Relaxed surfaces of Cu2Be2Rh (P4/mmm)

Miller indices refer to the conventional cell with roughly a = 2.7 Å, c = 14.1 Å. A slab's termination, or an adsorbate's site, needn't be the most stable one. Unless it was free, the lattice is the bulk crystal's, which may come from another functional.

A (001) slab (4 Be, 4 Cu and 2 Rh atoms), relaxed in RPBE with the first 7 atoms held:
10
Lattice="2.7976 0 0 0 2.7976 0 0 0 27.0458" pbc="T T F"
Be 1.399 1.399 6.096
Rh 0 0 7.21
Be 1.399 1.399 8.516
Cu 0 0 9.929
Be 1.399 1.399 11.364
Rh 0 0 12.625
Be 1.399 1.399 13.938
Cu 0 0 15.319
Cu 1.399 1.399 16.98
Cu 0 0 18.553

A (001) slab with H added as an adsorbate (16 Be, 16 Cu, 1 H and 8 Rh atoms), relaxed in RPBE with the first 28 atoms held:
41
Lattice="5.5952 0 0 0 5.5952 0 0 0 27.0458" pbc="T T F"
Be 1.399 1.399 6.096
Be 4.196 1.399 6.096
Be 1.399 4.196 6.096
Be 4.196 4.196 6.096
Rh 0 0 7.21
Rh 2.798 0 7.21
Rh 0 2.798 7.21
Rh 2.798 2.798 7.21
Be 1.399 1.399 8.516
Be 4.196 1.399 8.516
Be 1.399 4.196 8.516
Be 4.196 4.196 8.516
Cu 0 0 9.929
Cu 2.798 0 9.929
Cu 0 2.798 9.929
Cu 2.798 2.798 9.929
Be 1.399 1.399 11.364
Be 4.196 1.399 11.364
Be 1.399 4.196 11.364
Be 4.196 4.196 11.364
Rh 0 0 12.625
Rh 2.798 0 12.625
Rh 0 2.798 12.625
Rh 2.798 2.798 12.625
Be 1.399 1.399 13.938
Be 4.196 1.399 13.938
Be 1.399 4.196 13.938
Be 4.196 4.196 13.938
Cu 2.808 2.808 15.319
Cu 5.585 2.808 15.319
Cu 2.808 5.585 15.319
Cu 5.585 5.585 15.319
Cu 1.399 1.399 16.949
Cu 4.196 1.399 16.957
Cu 1.399 4.196 16.957
Cu 4.196 4.196 17.029
Cu 0.009 0.009 18.558
Cu 2.788 0.009 18.558
Cu 0.009 2.788 18.558
Cu 2.788 2.788 18.558
H 1.399 1.399 18.816

A (001) slab with H added as an adsorbate (16 Be, 16 Cu, 1 H and 8 Rh atoms), relaxed in RPBE with the first 28 atoms held:
41
Lattice="5.5952 0 0 0 5.5952 0 0 0 27.0458" pbc="T T F"
Be 1.399 1.399 6.096
Be 4.196 1.399 6.096
Be 1.399 4.196 6.096
Be 4.196 4.196 6.096
Rh 0 0 7.21
Rh 2.798 0 7.21
Rh 0 2.798 7.21
Rh 2.798 2.798 7.21
Be 1.399 1.399 8.516
Be 4.196 1.399 8.516
Be 1.399 4.196 8.516
Be 4.196 4.196 8.516
Cu 0 0 9.929
Cu 2.798 0 9.929
Cu 0 2.798 9.929
Cu 2.798 2.798 9.929
Be 1.399 1.399 11.364
Be 4.196 1.399 11.364
Be 1.399 4.196 11.364
Be 4.196 4.196 11.364
Rh 0 0 12.625
Rh 2.798 0 12.625
Rh 0 2.798 12.625
Rh 2.798 2.798 12.625
Be 1.399 1.399 13.938
Be 4.196 1.399 13.938
Be 1.399 4.196 13.938
Be 4.196 4.196 13.938
Cu 0.013 0 15.321
Cu 2.784 0 15.321
Cu 2.849 2.798 15.328
Cu 5.544 2.798 15.328
Cu 1.399 1.437 16.939
Cu 1.399 4.159 16.939
Cu 4.196 1.334 17.009
Cu 4.196 4.262 17.009
Cu 2.834 2.798 18.52
Cu 5.559 2.798 18.52
Cu 0.062 0 18.608
Cu 2.736 0 18.608
H 1.399 0 19.572

A (001) slab with H added as an adsorbate (16 Be, 16 Cu, 1 H and 8 Rh atoms), relaxed in RPBE with the first 28 atoms held:
41
Lattice="5.5952 0 0 0 5.5952 0 0 0 27.0458" pbc="T T F"
Cu 0 0 5.981
Cu 2.798 0 5.981
Cu 0 2.798 5.981
Cu 2.798 2.798 5.981
Cu 1.399 1.399 7.554
Cu 4.196 1.399 7.554
Cu 1.399 4.196 7.554
Cu 4.196 4.196 7.554
Cu 0 0 9.215
Cu 2.798 0 9.215
Cu 0 2.798 9.215
Cu 2.798 2.798 9.215
Be 1.399 1.399 10.608
Be 4.196 1.399 10.608
Be 1.399 4.196 10.608
Be 4.196 4.196 10.608
Rh 0 0 11.921
Rh 2.798 0 11.921
Rh 0 2.798 11.921
Rh 2.798 2.798 11.921
Be 1.399 1.399 13.182
Be 4.196 1.399 13.182
Be 1.399 4.196 13.182
Be 4.196 4.196 13.182
Cu 0 0 14.617
Cu 2.798 0 14.617
Cu 0 2.798 14.617
Cu 2.798 2.798 14.617
Be 1.362 1.362 16.005
Be 4.239 1.356 16.007
Be 1.356 4.239 16.007
Be 4.243 4.243 16.009
Rh 2.802 0 17.315
Rh 0 2.802 17.315
Rh 2.796 2.796 17.26
Rh 0.008 0.008 17.502
Be 1.457 1.457 18.45
Be 4.131 1.46 18.436
Be 1.46 4.131 18.436
Be 4.133 4.133 18.433
H 0.214 0.214 19.129

A (001) slab with N added as an adsorbate (16 Be, 16 Cu, 1 N and 8 Rh atoms), relaxed in RPBE with the first 28 atoms held:
41
Lattice="5.5952 0 0 0 5.5952 0 0 0 27.0458" pbc="T T F"
Cu 0 0 5.981
Cu 2.798 0 5.981
Cu 0 2.798 5.981
Cu 2.798 2.798 5.981
Cu 1.399 1.399 7.554
Cu 4.196 1.399 7.554
Cu 1.399 4.196 7.554
Cu 4.196 4.196 7.554
Cu 0 0 9.215
Cu 2.798 0 9.215
Cu 0 2.798 9.215
Cu 2.798 2.798 9.215
Be 1.399 1.399 10.608
Be 4.196 1.399 10.608
Be 1.399 4.196 10.608
Be 4.196 4.196 10.608
Rh 0 0 11.921
Rh 2.798 0 11.921
Rh 0 2.798 11.921
Rh 2.798 2.798 11.921
Be 1.399 1.399 13.182
Be 4.196 1.399 13.182
Be 1.399 4.196 13.182
Be 4.196 4.196 13.182
Cu 0 0 14.617
Cu 2.798 0 14.617
Cu 0 2.798 14.617
Cu 2.798 2.798 14.617
Be 1.532 1.532 16.159
Be 4.065 1.532 16.158
Be 1.532 4.065 16.158
Be 4.065 4.065 16.158
Rh 0.001 0.001 17.028
Rh 2.799 0.001 17.367
Rh 0.001 2.799 17.367
Rh 2.799 2.799 17.745
Be 1.147 1.147 18.712
Be 4.45 1.147 18.711
Be 1.147 4.45 18.711
Be 4.45 4.45 18.712
N 0.001 0.001 19.285

A (001) slab with N added as an adsorbate (16 Be, 16 Cu, 1 N and 8 Rh atoms), relaxed in RPBE with the first 28 atoms held:
41
Lattice="5.5952 0 0 0 5.5952 0 0 0 27.0458" pbc="T T F"
Cu 0 0 5.981
Cu 2.798 0 5.981
Cu 0 2.798 5.981
Cu 2.798 2.798 5.981
Cu 1.399 1.399 7.554
Cu 4.196 1.399 7.554
Cu 1.399 4.196 7.554
Cu 4.196 4.196 7.554
Cu 0 0 9.215
Cu 2.798 0 9.215
Cu 0 2.798 9.215
Cu 2.798 2.798 9.215
Be 1.399 1.399 10.608
Be 4.196 1.399 10.608
Be 1.399 4.196 10.608
Be 4.196 4.196 10.608
Rh 0 0 11.921
Rh 2.798 0 11.921
Rh 0 2.798 11.921
Rh 2.798 2.798 11.921
Be 1.399 1.399 13.182
Be 4.196 1.399 13.182
Be 1.399 4.196 13.182
Be 4.196 4.196 13.182
Cu 0 0 14.617
Cu 2.798 0 14.617
Cu 0 2.798 14.617
Cu 2.798 2.798 14.617
Be 1.389 1.399 16.003
Be 4.206 1.399 16.003
Be 1.378 4.196 16.033
Be 4.218 4.196 16.033
Rh 2.798 0.022 17.312
Rh 2.798 2.775 17.312
Rh 0 0.022 17.353
Rh 0 2.776 17.353
Be 1.472 4.196 18.392
Be 4.123 4.196 18.392
Be 1.516 1.399 18.684
Be 4.079 1.399 18.684
N 0 1.399 19.091

A (001) slab (16 Be, 16 Cu and 8 Rh atoms), relaxed in RPBE with the first 28 atoms held:
40
Lattice="5.5952 0 0 0 5.5952 0 0 0 27.0458" pbc="T T F"
Cu 0 0 5.981
Cu 2.798 0 5.981
Cu 0 2.798 5.981
Cu 2.798 2.798 5.981
Cu 1.399 1.399 7.554
Cu 4.196 1.399 7.554
Cu 1.399 4.196 7.554
Cu 4.196 4.196 7.554
Cu 0 0 9.215
Cu 2.798 0 9.215
Cu 0 2.798 9.215
Cu 2.798 2.798 9.215
Be 1.399 1.399 10.608
Be 4.196 1.399 10.608
Be 1.399 4.196 10.608
Be 4.196 4.196 10.608
Rh 0 0 11.921
Rh 2.798 0 11.921
Rh 0 2.798 11.921
Rh 2.798 2.798 11.921
Be 1.399 1.399 13.182
Be 4.196 1.399 13.182
Be 1.399 4.196 13.182
Be 4.196 4.196 13.182
Cu 0 0 14.617
Cu 2.798 0 14.617
Cu 0 2.798 14.617
Cu 2.798 2.798 14.617
Be 1.397 1.397 16.017
Be 4.198 1.397 16.017
Be 1.397 4.198 16.017
Be 4.198 4.198 16.017
Rh 0 0 17.325
Rh 2.798 0 17.322
Rh 0 2.798 17.322
Rh 2.798 2.798 17.321
Be 1.399 1.399 18.439
Be 4.196 1.399 18.439
Be 1.399 4.196 18.439
Be 4.196 4.196 18.439
